Relaxed crystal structures

Rh2CdZn (Fm-3m), relaxed in r2SCAN:
{"group": "Fm-3m", "cell": {"a": 6.195}, "sites": [["Cd", "4a", 0, 0, 0], ["Zn", "4b", 0.5, 0.5, 0.5], ["Rh", "8c", 0.25, 0.25, 0.25]]}

Rh2Pd2CdZn3 (P4/mmm), relaxed in r2SCAN:
{"group": "P4/mmm", "cell": {"a": 3.018, "c": 12.591}, "sites": [["Cd", "1a", 0, 0, 0], ["Pd", "2h", 0.5, 0.5, 0.1469], ["Zn", "2g", 0, 0, 0.2687], ["Rh", "2h", 0.5, 0.5, 0.3831], ["Zn", "1b", 0, 0, 0.5]]}

Rh4CdZn4 (I4mm), relaxed in r2SCAN:
{"group": "I4mm", "cell": {"a": 3.015, "c": 27.891}, "sites": [["Cd", "2a", 0, 0, 0], ["Rh", "2a", 0, 0, 0.5641], ["Zn", "2a", 0, 0, 0.1161], ["Rh", "2a", 0, 0, 0.6693], ["Zn", "2a", 0, 0, 0.2218], ["Rh", "2a", 0, 0, 0.7744], ["Zn", "2a", 0, 0, 0.3271], ["Rh", "2a", 0, 0, 0.8811], ["Zn", "2a", 0, 0, 0.4305]]}

Pt3HgCd2 (Cmmm), relaxed in r2SCAN:
{"group": "Cmmm", "cell": {"a": 4.205, "b": 12.664, "c": 3.876}, "sites": [["Hg", "2a", 0, 0, 0], ["Cd", "4i", 0, 0.3329, 0], ["Pt", "2c", 0.5, 0, 0.5], ["Pt", "4j", 0, 0.1684, 0.5]]}

NiRh2Pd2CdZn4 (P4/mmm), relaxed in r2SCAN:
{"group": "P4/mmm", "cell": {"a": 2.984, "c": 15.484}, "sites": [["Cd", "1a", 0, 0, 0], ["Pd", "2h", 0.5, 0.5, 0.1223], ["Zn", "2g", 0, 0, 0.223], ["Rh", "2h", 0.5, 0.5, 0.3188], ["Zn", "2g", 0, 0, 0.4132], ["Ni", "1d", 0.5, 0.5, 0.5]]}

Pt3HgCd2 (Cmcm), relaxed in r2SCAN:
{"group": "Cmcm", "cell": {"a": 4.217, "b": 12.628, "c": 7.751}, "sites": [["Hg", "4c", 0, 0.3333, 0.25], ["Cd", "4c", 0, 0.0001, 0.25], ["Cd", "4c", 0, 0.6664, 0.25], ["Pt", "4b", 0, 0.5, 0], ["Pt", "8f", 0, 0.1656, 0.0018]]}

Pt3HgCd2 (P4/nmm), relaxed in r2SCAN:
{"group": "P4/nmm", "origin": 2, "cell": {"a": 2.95, "c": 24.116}, "sites": [["Hg", "2c", 0.25, 0.25, 0.0547], ["Pt", "2c", 0.25, 0.25, 0.8608], ["Cd", "2c", 0.25, 0.25, 0.2195], ["Pt", "2c", 0.25, 0.25, 0.6999], ["Cd", "2c", 0.25, 0.25, 0.3813], ["Pt", "2c", 0.25, 0.25, 0.5389]]}

Pt3HgCd2 (Cmcm), no spin, relaxed in r2SCAN:
{"group": "Cmcm", "cell": {"a": 2.959, "b": 48.152, "c": 2.948}, "sites": [["Hg", "4c", 0, 0.0275, 0.25], ["Pt", "4c", 0, 0.4305, 0.25], ["Cd", "4c", 0, 0.1097, 0.25], ["Pt", "4c", 0, 0.35, 0.25], ["Cd", "4c", 0, 0.1906, 0.25], ["Pt", "4c", 0, 0.2694, 0.25]]}
